Relaxed structures: Sc4Co3Zn

In Sc4Co3Zn, one Zn atom in 4 was replaced by Al, Ag or In. All runs used one cell of 32 atoms, in which the atoms and the lattice relaxed.

Sc4Co3Zn (P4/mmm), spin-polarized, relaxed in r2SCAN:
{"group": "P4/mmm", "cell": {"a": 3.179, "c": 12.912}, "sites": [["Co", "1c", 0.5, 0.5, 0], ["Co", "2h", 0.5, 0.5, 0.2457], ["Sc", "2g", 0, 0, 0.1199], ["Sc", "2g", 0, 0, 0.3593], ["Zn", "1d", 0.5, 0.5, 0.5]]}

Sc4Co3Zn (P4/mmm), spin-polarized, relaxed in PBEsol:
{"group": "P4/mmm", "cell": {"a": 3.101, "c": 12.822}, "sites": [["Co", "1c", 0.5, 0.5, 0], ["Co", "2h", 0.5, 0.5, 0.2413], ["Sc", "2g", 0, 0, 0.119], ["Sc", "2g", 0, 0, 0.3566], ["Zn", "1d", 0.5, 0.5, 0.5]]}

Al substituting for Zn in Sc4Co3Zn (P4/mmm), 1 in 4, spin-polarized, relaxed in r2SCAN:
{"group": "I4/mmm", "cell": {"a": 6.367, "c": 25.88}, "sites": [["Al", "2b", 0, 0, 0.5], ["Co", "4d", 0, 0.5, 0.25], ["Co", "4e", 0, 0, 0.1279], ["Co", "4e", 0, 0, 0.2498], ["Co", "4e", 0, 0, 0.3742], ["Co", "8g", 0, 0.5, 0.1275], ["Sc", "16m", 0.2482, 0.2482, 0.0708], ["Sc", "16m", 0.2497, 0.2497, 0.3099], ["Zn", "2a", 0, 0, 0], ["Zn", "4c", 0, 0.5, 0]]}

Al substituting for Zn in Sc4Co3Zn (P4/mmm), 1 in 4, spin-polarized, relaxed in PBEsol:
{"group": "I4/mmm", "cell": {"a": 6.216, "c": 25.626}, "sites": [["Al", "2b", 0, 0, 0.5], ["Co", "4d", 0, 0.5, 0.25], ["Co", "4e", 0, 0, 0.1302], ["Co", "4e", 0, 0, 0.25], ["Co", "4e", 0, 0, 0.3718], ["Co", "8g", 0, 0.5, 0.1297], ["Sc", "16m", 0.2481, 0.2481, 0.0719], ["Sc", "16m", 0.2497, 0.2497, 0.3095], ["Zn", "2a", 0, 0, 0], ["Zn", "4c", 0, 0.5, 0]]}

Ag substituting for Zn in Sc4Co3Zn (P4/mmm), 1 in 4, spin-polarized, relaxed in r2SCAN:
{"group": "I4/mmm", "cell": {"a": 6.347, "c": 26.076}, "sites": [["Ag", "2b", 0, 0, 0.5], ["Co", "4d", 0, 0.5, 0.25], ["Co", "4e", 0, 0, 0.1282], ["Co", "4e", 0, 0, 0.2499], ["Co", "4e", 0, 0, 0.3719], ["Co", "8g", 0, 0.5, 0.1279], ["Sc", "16m", 0.2479, 0.2479, 0.0717], ["Sc", "16m", 0.2498, 0.2498, 0.3095], ["Zn", "2a", 0, 0, 0], ["Zn", "4c", 0, 0.5, 0]]}

Ag substituting for Zn in Sc4Co3Zn (P4/mmm), 1 in 4, spin-polarized, relaxed in PBEsol:
{"group": "I4/mmm", "cell": {"a": 6.189, "c": 25.905}, "sites": [["Ag", "2b", 0, 0, 0.5], ["Co", "4d", 0, 0.5, 0.25], ["Co", "4e", 0, 0, 0.1302], ["Co", "4e", 0, 0, 0.2498], ["Co", "4e", 0, 0, 0.3694], ["Co", "8g", 0, 0.5, 0.1302], ["Sc", "16m", 0.2492, 0.2492, 0.073], ["Sc", "16m", 0.2498, 0.2498, 0.3091], ["Zn", "2a", 0, 0, 0], ["Zn", "4c", 0, 0.5, 0]]}

In substituting for Zn in Sc4Co3Zn (P4/mmm), 1 in 4, spin-polarized, relaxed in r2SCAN:
{"group": "I4/mmm", "cell": {"a": 6.369, "c": 26.166}, "sites": [["Co", "4d", 0, 0.5, 0.25], ["Co", "4e", 0, 0, 0.1294], ["Co", "4e", 0, 0, 0.2497], ["Co", "4e", 0, 0, 0.3727], ["Co", "8g", 0, 0.5, 0.1284], ["In", "2b", 0, 0, 0.5], ["Sc", "16m", 0.2456, 0.2456, 0.0725], ["Sc", "16m", 0.2495, 0.2495, 0.3093], ["Zn", "2a", 0, 0, 0], ["Zn", "4c", 0, 0.5, 0]]}

In substituting for Zn in Sc4Co3Zn (P4/mmm), 1 in 4, spin-polarized, relaxed in PBEsol:
{"group": "I4/mmm", "cell": {"a": 6.22, "c": 25.895}, "sites": [["Co", "4d", 0, 0.5, 0.25], ["Co", "4e", 0, 0, 0.1316], ["Co", "4e", 0, 0, 0.2498], ["Co", "4e", 0, 0, 0.3702], ["Co", "8g", 0, 0.5, 0.1307], ["In", "2b", 0, 0, 0.5], ["Sc", "16m", 0.2462, 0.2462, 0.0738], ["Sc", "16m", 0.2495, 0.2495, 0.3088], ["Zn", "2a", 0, 0, 0], ["Zn", "4c", 0, 0.5, 0]]}
